Relaxed structures from a DFT study of F on O's site next to a vacancy of O in Sc2O3 (Ia-3)

They can include metastable forms and reference structures, such as a clean host or a free molecule. Learned potentials proposed many of the starting structures, and made any amorphous part.

A periodic cell (FO94Sc64, charge -1), relaxed in DD-r2SCAN (23.5% exact exchange):
159
Lattice="0 9.7988 9.7988 -9.7988 -9.7988 0 0 -9.7988 9.7988" pbc="T T T"
O -1.512 -1.157 1.067
O -3.844 -3.376 1.167
O -6.064 -5.959 1.509
Sc -7.351 -7.345 2.447
Sc -4.576 -4.867 2.449
Sc -0.353 0.005 2.449
Sc -2.449 -2.442 2.452
O -8.635 -8.741 3.381
O -6.06 -3.846 3.427
O -3.703 -1.06 3.379
O -5.96 -8.286 3.735
O -3.853 -6.409 3.746
O -1.058 -1.509 3.74
O -8.277 -6.103 3.837
O -3.372 -3.741 3.825
O -1.513 1.162 3.832
Sc -0.004 2.45 4.545
Sc -4.891 -2.461 4.564
Sc -7.356 -9.448 4.895
Sc -2.451 -5.235 4.909
Sc -7.349 -4.57 4.903
Sc -2.45 -0.347 4.898
Sc -9.796 -12.237 5.251
Sc -4.905 -7.357 5.262
O -8.287 -10.954 5.967
O -3.388 -8.631 5.961
O -6.401 -6.076 5.966
O -1.515 -3.725 5.956
O -3.382 1.162 5.963
O -8.737 -8.286 6.058
O -1.071 -6.397 6.054
O -5.95 -3.401 6.087
O -3.825 -1.511 6.072
O -1.07 3.378 6.06
O -8.641 -13.624 6.409
O -6.061 -8.741 6.409
O -3.733 -5.963 6.411
O -8.621 -3.819 6.417
O -1.161 -1.053 6.422
Sc -2.439 -7.353 7.343
Sc -7.334 -7.349 7.331
Sc -0.346 -4.898 7.346
Sc -2.448 -2.45 7.344
Sc -4.579 0.01 7.329
Sc -2.461 2.455 7.344
Sc -0.361 4.95 7.302
Sc -7.346 -12.242 7.353
Sc -9.446 -9.798 7.357
Sc -4.54 -9.807 7.351
Sc -5.242 -4.899 7.351
Sc -7.349 -2.464 7.376
O -8.638 -15.756 8.283
O -6.048 -10.879 8.26
O -1.16 -8.723 8.292
O -8.63 -5.952 8.255
O -3.732 -3.829 8.278
O -6.048 -1.071 8.315
O -1.157 1.067 8.344
O -8.726 -11.298 8.632
O -3.829 -8.279 8.628
O -5.965 -6.415 8.627
O -1.069 -3.385 8.616
O -3.832 1.502 8.638
O -1.068 6.422 8.638
O -6.42 -13.53 8.733
O -3.387 -10.956 8.736
O -8.278 -8.609 8.705
O -1.514 -6.06 8.728
O -8.73 -1.515 8.677
O -1.51 3.749 8.72
O -6.393 -3.748 8.761
O -3.371 -1.17 8.754
Sc -9.792 -17.142 9.443
Sc -9.744 -7.286 9.366
Sc -4.919 -12.235 9.46
Sc -4.906 -2.456 9.453
Sc -7.36 -15.025 9.805
Sc -7.329 -10.113 9.787
Sc -2.447 -9.444 9.796
Sc -7.342 -5.24 9.795
Sc -2.449 -4.55 9.794
Sc -7.348 -0.349 9.8
Sc -2.474 0.3 9.781
Sc -2.456 5.255 9.793
Sc -9.791 -12.245 10.132
Sc -4.893 -7.344 10.14
Sc -4.902 2.459 10.138
Sc -0.004 7.356 10.154
O -6.392 -8.608 10.842
O -8.309 -13.497 10.874
O -8.762 -6.403 10.928
O -3.383 -6.061 10.863
O -8.291 -3.736 10.866
O -3.853 -3.397 10.948
O -1.436 -1.103 10.908
O -6.399 1.168 10.859
F -1.104 1.654 10.929
O -3.384 3.733 10.878
O -8.727 -16.208 10.956
O -6.014 -11.28 10.967
O -1.059 -8.279 10.962
O -5.969 -1.514 10.969
O -3.729 -8.731 11.305
O -6.065 -5.937 11.288
O -1.185 -3.83 11.295
O -8.636 -1.061 11.323
O -3.707 1.058 11.307
O -1.171 5.967 11.309
Sc -9.46 -14.697 12.243
Sc -5.245 -9.801 12.249
Sc -7.342 -7.333 12.234
Sc -9.458 -4.89 12.242
Sc -4.555 -4.903 12.249
Sc -7.357 -2.447 12.249
Sc -2.479 -2.448 12.234
Sc -5.26 -0.002 12.248
Sc -2.455 -7.346 12.252
Sc -2.527 2.461 12.327
Sc -7.448 -12.156 12.368
Sc -0.186 -0.214 12.459
O -8.678 -8.578 13.09
O -1.17 -5.968 13.184
O -6.075 -3.83 13.181
O -3.782 -1.065 13.174
O -1.189 3.828 13.171
O -5.996 -8.292 13.513
O -3.848 -6.421 13.529
O -8.746 -3.37 13.532
O -8.745 -13.309 13.553
O -8.297 -6.017 13.616
O -3.416 -3.744 13.621
O -1.226 -1.62 13.576
O -6.431 -1.16 13.632
O -1.513 1.134 13.598
O -6.297 -10.97 13.664
Sc -4.909 -2.453 14.344
Sc -0.007 2.46 14.321
Sc -7.511 -9.56 14.553
Sc -2.455 -5.239 14.701
Sc -7.357 -4.541 14.695
Sc -2.464 -0.367 14.692
Sc -9.67 -12.107 14.951
Sc -4.938 -7.377 15.038
O -8.761 -8.294 15.83
O -6.423 -6.056 15.753
O -1.546 -3.749 15.773
O -8.196 -10.945 15.907
O -5.968 -3.385 15.859
O -3.835 -1.513 15.856
O -6.052 -8.717 16.235
O -3.748 -5.977 16.215
O -1.144 -1.041 16.204
Sc -7.348 -7.371 17.112
Sc -5.252 -4.9 17.147
Sc -2.427 -2.451 17.123
Sc -9.433 -9.799 17.154
O -3.743 -3.829 18.09
O -5.968 -6.406 18.433
O -8.281 -8.63 18.531

A periodic cell (FO94Sc64, charge +1), relaxed in r2SCAN:
159
Lattice="0 9.8338 9.8338 -9.8338 -9.8338 0 0 -9.8338 9.8338" pbc="T T T"
O -1.518 -1.167 1.069
O -3.861 -3.392 1.171
O -6.082 -5.978 1.515
Sc -7.374 -7.37 2.46
Sc -4.572 -4.896 2.452
Sc -2.459 -2.451 2.462
Sc -0.352 0.003 2.458
O -8.661 -8.764 3.395
O -6.084 -3.861 3.41
O -3.751 -1.065 3.399
O -5.976 -8.316 3.747
O -3.869 -6.43 3.758
O -8.314 -6.086 3.85
O -3.399 -3.748 3.85
O -1.068 -1.516 3.752
O -1.519 1.171 3.85
Sc -4.914 -2.459 4.575
Sc 0 2.459 4.563
Sc -7.378 -9.484 4.912
Sc -2.458 -5.255 4.933
Sc -7.379 -4.569 4.924
Sc -2.459 -0.348 4.914
Sc -9.83 -12.287 5.268
Sc -4.926 -7.382 5.283
O -8.319 -10.999 5.991
O -3.391 -8.663 5.976
O -6.432 -6.088 5.982
O -1.519 -3.743 5.98
O -3.399 1.169 5.987
O -8.771 -8.316 6.085
O -1.066 -6.434 6.079
O -5.987 -3.399 6.093
O -3.851 -1.518 6.09
O -1.073 3.391 6.092
O -8.666 -13.683 6.433
O -6.083 -8.768 6.434
O -3.747 -5.982 6.435
O -8.668 -3.853 6.447
O -1.173 -1.059 6.447
Sc -7.374 -12.295 7.375
Sc -9.483 -9.837 7.379
Sc -4.556 -9.837 7.375
Sc -7.358 -7.376 7.355
Sc -2.454 -7.375 7.379
Sc -5.268 -4.916 7.376
Sc -0.348 -4.921 7.372
Sc -7.378 -2.458 7.381
Sc -2.459 -2.47 7.363
Sc -4.583 -0.002 7.358
Sc -2.467 2.459 7.375
Sc -0.369 4.931 7.367
O -8.664 -15.815 8.316
O -6.072 -10.913 8.293
O -1.168 -8.764 8.316
O -8.663 -5.979 8.301
O -3.752 -3.848 8.315
O -6.085 -1.071 8.318
O -1.166 1.067 8.386
O -8.755 -11.335 8.688
O -8.306 -8.645 8.743
O -3.848 -8.313 8.661
O -5.985 -6.433 8.662
O -1.072 -3.398 8.651
O -8.768 -1.519 8.67
O -3.859 1.503 8.66
O -1.073 6.437 8.668
O -6.441 -13.583 8.766
O -3.4 -11.002 8.77
O -1.518 -6.085 8.765
O -6.44 -3.751 8.774
O -3.398 -1.178 8.776
O -1.515 3.748 8.771
Sc -9.772 -7.32 9.403
Sc -4.927 -12.292 9.479
Sc 0.001 -7.373 9.485
Sc -4.933 -2.47 9.485
Sc -7.377 -15.097 9.834
Sc -7.34 -10.15 9.793
Sc -2.458 -9.48 9.836
Sc -7.366 -5.265 9.839
Sc -2.462 -4.568 9.829
Sc -7.376 -0.35 9.837
Sc -2.511 0.299 9.787
Sc -2.46 5.275 9.838
Sc -4.912 -7.372 10.182
Sc 0.001 -2.474 10.162
Sc -4.921 2.462 10.181
Sc -0.002 7.378 10.189
O -8.317 -13.547 10.906
O -6.426 -8.655 10.89
O -3.403 -6.081 10.902
O -8.321 -3.76 10.906
O -1.442 -1.105 10.923
O -6.417 1.171 10.901
O -3.388 3.742 10.917
O -8.765 -16.254 11.005
O -6.037 -11.346 11
O -1.066 -8.31 11.005
O -8.798 -6.462 10.988
O -3.848 -3.389 11.002
O -5.985 -1.52 11.005
F -1.045 1.572 11.025
O -1.177 -3.84 11.344
O -3.704 1.06 11.344
O -3.75 -8.767 11.353
O -6.099 -5.983 11.354
O -8.664 -1.069 11.355
O -1.175 5.985 11.356
Sc -9.488 -14.743 12.297
Sc -7.354 -12.317 12.312
Sc -5.279 -9.836 12.291
Sc -7.379 -7.391 12.282
Sc -2.46 -7.377 12.292
Sc -9.491 -4.916 12.291
Sc -4.568 -4.919 12.293
Sc -7.379 -2.461 12.293
Sc -2.467 -2.469 12.289
Sc -5.266 -0.005 12.293
Sc -0.319 -0.095 12.379
Sc -2.55 2.493 12.376
O -8.677 -8.787 13.226
O -1.171 -5.979 13.234
O -6.087 -3.851 13.232
O -3.742 -1.069 13.227
O -1.19 3.837 13.225
O -8.766 -13.239 13.597
O -5.996 -8.319 13.577
O -3.855 -6.434 13.583
O -8.773 -3.404 13.581
O -1.063 -1.536 13.596
O -1.524 1.156 13.642
O -6.427 -11.011 13.694
O -8.328 -6.097 13.672
O -3.392 -3.746 13.676
O -6.434 -1.168 13.681
Sc -4.921 -2.462 14.397
Sc -0.005 2.455 14.394
Sc -7.379 -4.571 14.748
Sc -7.375 -9.491 14.752
Sc -2.461 -5.273 14.75
Sc -2.469 -0.357 14.761
Sc -9.825 -12.303 15.122
Sc -4.922 -7.374 15.099
O -8.314 -11.006 15.825
O -6.439 -6.089 15.815
O -1.524 -3.751 15.822
O -8.771 -8.318 15.913
O -5.987 -3.401 15.916
O -3.848 -1.519 15.915
O -6.09 -8.77 16.265
O -3.75 -5.99 16.277
O -1.171 -1.067 16.27
Sc -9.483 -9.833 17.214
Sc -7.381 -7.375 17.208
Sc -5.273 -4.917 17.208
Sc -2.463 -2.456 17.215
O -3.753 -3.85 18.154
O -5.985 -6.437 18.5
O -8.313 -8.663 18.603

A periodic cell (FO94Sc64, net moment 1 μB), relaxed in r2SCAN:
159
Lattice="0 9.8338 9.8338 -9.8338 -9.8338 0 0 -9.8338 9.8338" pbc="T T T"
O -1.498 -1.12 1.087
O -3.863 -3.403 1.16
O -6.094 -5.968 1.498
Sc -7.379 -7.375 2.431
Sc -2.477 -2.447 2.445
Sc -4.57 -4.918 2.456
Sc -0.231 -0.11 2.623
O -6.098 -3.855 3.397
O -3.77 -1.062 3.396
O -6.055 -8.324 3.742
O -3.866 -6.446 3.744
O -8.325 -6.116 3.829
O -3.417 -3.752 3.841
O -1.152 -1.597 3.773
O -1.479 1.146 3.805
Sc -4.925 -2.463 4.561
Sc -0.002 2.458 4.571
Sc -7.4 -9.552 4.923
Sc -2.465 -5.262 4.914
Sc -7.383 -4.575 4.911
Sc -2.463 -0.366 4.915
Sc -9.789 -12.23 5.251
Sc -4.942 -7.385 5.262
O -3.401 -8.666 5.981
O -6.443 -6.085 5.979
O -1.526 -3.746 5.981
O -3.388 1.172 5.974
O -8.272 -11.013 6.077
O -8.765 -8.317 6.072
O -1.076 -6.442 6.084
O -5.99 -3.401 6.08
O -3.848 -1.521 6.081
O -1.072 3.411 6.094
O -8.663 -13.684 6.435
O -3.756 -5.993 6.436
O -8.666 -3.85 6.432
O -1.161 -1.055 6.441
O -6.078 -8.752 6.458
Sc -0.365 -4.891 7.344
Sc -7.379 -12.307 7.4
Sc -9.474 -9.831 7.387
Sc -4.583 -9.832 7.363
Sc -7.374 -7.381 7.367
Sc -2.469 -7.376 7.37
Sc -5.271 -4.916 7.374
Sc -7.374 -2.458 7.372
Sc -2.45 -2.46 7.367
Sc -4.556 -0.006 7.375
Sc -2.451 2.459 7.378
Sc -0.348 4.919 7.384
O -8.661 -15.816 8.283
O -6.083 -10.907 8.329
O -8.664 -5.979 8.318
O -3.748 -3.851 8.315
O -6.08 -1.067 8.307
O -1.167 1.074 8.321
O -1.164 -8.77 8.374
O -8.765 -1.513 8.65
O -8.767 -11.354 8.694
O -3.854 -8.326 8.663
O -5.979 -6.429 8.667
O -1.068 -3.396 8.666
O -3.848 1.52 8.66
O -1.069 6.444 8.661
O -6.427 -13.592 8.781
O -3.4 -11.008 8.773
O -8.312 -8.662 8.771
O -1.514 -6.083 8.758
O -6.437 -3.742 8.764
O -3.395 -1.167 8.765
O -1.518 3.752 8.772
Sc -9.774 -17.152 9.397
Sc -4.928 -12.304 9.485
Sc -9.831 -7.371 9.485
Sc -4.92 -2.453 9.482
Sc -7.368 -15.097 9.833
Sc -7.375 -10.187 9.84
Sc -2.499 -9.535 9.806
Sc -7.379 -5.258 9.837
Sc -2.457 -4.563 9.831
Sc -7.366 -0.343 9.833
Sc -2.458 0.355 9.836
Sc -2.458 5.273 9.834
Sc -4.916 -7.37 10.182
Sc -0.003 -2.455 10.194
Sc -4.912 2.463 10.178
Sc 0 7.389 10.181
O -8.319 -13.587 10.903
O -6.42 -8.661 10.899
O -3.382 -6.093 10.918
O -8.322 -3.739 10.902
O -1.521 -1.166 10.904
O -6.418 1.181 10.882
O -3.397 3.751 10.901
O -8.802 -16.264 10.963
O -5.987 -11.355 11.008
F -1.072 -8.235 10.987
O -8.762 -6.433 11.004
O -3.852 -3.399 11.001
O -5.98 -1.505 11.007
O -1.066 1.522 11.005
O -8.65 -1.066 11.309
O -1.176 5.999 11.344
O -8.666 -10.902 11.365
O -3.713 -8.769 11.352
O -6.079 -5.981 11.351
O -1.174 -3.851 11.353
O -3.747 1.07 11.354
Sc -9.496 -14.758 12.286
Sc -7.383 -12.297 12.294
Sc -5.274 -9.837 12.293
Sc -7.375 -7.368 12.291
Sc -9.485 -4.906 12.29
Sc -4.578 -4.892 12.288
Sc -2.459 -2.453 12.295
Sc -7.404 -2.415 12.331
Sc -5.273 0.004 12.295
Sc -0.354 0.004 12.293
Sc -2.462 2.461 12.293
Sc -2.531 -7.35 12.373
O -8.663 -8.763 13.226
O -1.195 -5.985 13.232
O -6.086 -3.849 13.238
O -3.737 -1.063 13.231
O -1.175 3.855 13.23
O -8.779 -13.248 13.58
O -5.98 -8.314 13.581
O -3.863 -6.436 13.59
O -8.767 -3.418 13.584
O -1.063 -1.519 13.584
O -6.446 -11.003 13.68
O -8.314 -6.089 13.682
O -3.394 -3.751 13.681
O -6.388 -1.18 13.705
O -1.518 1.17 13.684
Sc -4.912 -2.465 14.407
Sc -0.003 2.463 14.393
Sc -7.381 -9.482 14.742
Sc -7.377 -4.565 14.75
Sc -2.459 -0.35 14.749
Sc -2.457 -5.254 14.769
Sc -9.831 -12.29 15.102
Sc -4.923 -7.384 15.115
O -8.317 -11 15.812
O -6.431 -6.091 15.81
O -1.52 -3.74 15.818
O -8.77 -8.314 15.915
O -5.98 -3.406 15.93
O -3.847 -1.519 15.925
O -6.081 -8.773 16.263
O -3.749 -5.985 16.269
O -1.17 -1.059 16.276
Sc -9.48 -9.837 17.208
Sc -7.357 -7.38 17.188
Sc -5.265 -4.918 17.207
Sc -2.457 -2.463 17.203
O -3.746 -3.848 18.143
O -5.984 -6.439 18.487
O -8.302 -8.654 18.58

A periodic cell (FO94Sc64, charge -1), relaxed in r2SCAN:
159
Lattice="0 9.8338 9.8338 -9.8338 -9.8338 0 0 -9.8338 9.8338" pbc="T T T"
O -1.518 -1.163 1.068
O -3.861 -3.387 1.173
O -6.088 -5.978 1.515
Sc -7.378 -7.371 2.456
Sc -4.59 -4.884 2.458
Sc -2.458 -2.451 2.46
Sc -0.356 0.005 2.457
O -8.664 -8.775 3.392
O -6.08 -3.868 3.441
O -3.718 -1.061 3.391
O -5.979 -8.315 3.747
O -3.87 -6.433 3.757
O -3.382 -3.752 3.84
O -1.06 -1.515 3.751
O -1.52 1.168 3.847
O -8.307 -6.126 3.853
Sc -4.909 -2.471 4.579
Sc -0.003 2.458 4.56
Sc -7.382 -9.48 4.912
Sc -2.459 -5.255 4.927
Sc -7.374 -4.585 4.92
Sc -2.46 -0.35 4.915
Sc -9.831 -12.281 5.271
Sc -4.924 -7.384 5.283
O -8.317 -10.995 5.985
O -3.4 -8.66 5.981
O -6.425 -6.098 5.985
O -1.522 -3.737 5.974
O -3.394 1.168 5.982
O -8.771 -8.315 6.081
O -1.073 -6.421 6.078
O -5.971 -3.411 6.112
O -3.842 -1.517 6.095
O -1.072 3.389 6.084
O -8.67 -13.677 6.431
O -6.085 -8.773 6.432
O -3.745 -5.981 6.435
O -8.653 -3.837 6.443
O -1.168 -1.055 6.445
Sc -0.365 4.965 7.331
Sc -7.373 -12.286 7.38
Sc -9.479 -9.835 7.384
Sc -4.553 -9.841 7.377
Sc -7.361 -7.375 7.357
Sc -2.448 -7.378 7.37
Sc -5.262 -4.915 7.377
Sc -0.349 -4.916 7.371
Sc -7.377 -2.47 7.398
Sc -2.456 -2.459 7.369
Sc -4.594 0.01 7.355
Sc -2.469 2.464 7.372
O -8.667 -15.81 8.313
O -6.069 -10.92 8.283
O -1.166 -8.757 8.32
O -8.661 -5.97 8.285
O -3.745 -3.844 8.307
O -6.072 -1.072 8.342
O -1.164 1.068 8.374
O -1.07 -3.398 8.644
O -8.759 -11.338 8.663
O -8.308 -8.637 8.737
O -3.844 -8.307 8.659
O -5.985 -6.438 8.657
O -8.765 -1.521 8.703
O -3.849 1.508 8.666
O -1.071 6.446 8.667
O -6.445 -13.578 8.767
O -3.399 -10.996 8.77
O -1.52 -6.083 8.762
O -6.418 -3.758 8.794
O -3.382 -1.175 8.788
O -1.517 3.761 8.754
Sc -9.776 -7.312 9.4
Sc -9.828 -17.203 9.476
Sc -4.937 -12.278 9.491
Sc -4.924 -2.465 9.486
Sc -7.386 -15.08 9.841
Sc -7.345 -10.144 9.81
Sc -2.456 -9.476 9.831
Sc -7.368 -5.26 9.831
Sc -2.458 -4.565 9.829
Sc -7.375 -0.351 9.835
Sc -2.485 0.301 9.814
Sc -2.465 5.275 9.828
Sc -9.826 -12.292 10.167
Sc -4.912 -7.369 10.179
Sc -4.92 2.468 10.176
Sc -0.004 7.383 10.191
O -8.338 -13.541 10.912
O -6.417 -8.636 10.88
O -3.395 -6.083 10.9
O -8.321 -3.748 10.902
O -1.434 -1.107 10.945
O -6.422 1.174 10.895
O -3.395 3.744 10.914
O -8.761 -16.266 10.997
O -6.036 -11.318 11.005
O -1.061 -8.307 11.003
O -8.794 -6.428 10.97
O -3.868 -3.407 10.99
O -5.989 -1.52 11.009
F -1.096 1.652 10.978
O -3.741 -8.764 11.347
O -6.089 -5.956 11.33
O -1.191 -3.846 11.336
O -3.718 1.059 11.347
O -1.177 5.986 11.35
O -8.666 -1.062 11.363
Sc -9.492 -14.748 12.29
Sc -5.266 -9.837 12.291
Sc -7.371 -7.363 12.277
Sc -2.464 -7.372 12.295
Sc -9.49 -4.908 12.286
Sc -4.57 -4.919 12.292
Sc -7.384 -2.455 12.293
Sc -2.484 -2.459 12.28
Sc -5.279 -0.003 12.292
Sc -7.466 -12.208 12.404
Sc -2.539 2.471 12.373
Sc -0.207 -0.202 12.488
O -8.707 -8.625 13.145
O -1.176 -5.987 13.231
O -6.097 -3.846 13.227
O -3.792 -1.066 13.221
O -1.194 3.844 13.218
O -8.776 -13.351 13.602
O -6.014 -8.32 13.562
O -3.864 -6.444 13.577
O -8.779 -3.382 13.578
O -1.218 -1.616 13.623
O -6.327 -11.012 13.713
O -8.325 -6.044 13.668
O -3.425 -3.754 13.673
O -6.453 -1.166 13.683
O -1.521 1.141 13.652
Sc -4.926 -2.461 14.394
Sc -0.009 2.468 14.371
Sc -7.521 -9.577 14.614
Sc -7.384 -4.556 14.747
Sc -2.473 -0.368 14.747
Sc -2.464 -5.26 14.754
Sc -9.715 -12.168 15.019
Sc -4.953 -7.401 15.094
O -6.446 -6.081 15.808
O -1.551 -3.759 15.825
O -8.232 -10.985 15.947
O -8.79 -8.321 15.89
O -5.986 -3.398 15.917
O -3.85 -1.518 15.914
O -6.077 -8.754 16.29
O -3.759 -5.996 16.275
O -1.151 -1.046 16.265
Sc -9.467 -9.832 17.213
Sc -7.374 -7.396 17.175
Sc -5.273 -4.917 17.209
Sc -2.438 -2.46 17.186
O -3.756 -3.845 18.154
O -5.987 -6.43 18.498
O -8.31 -8.66 18.599
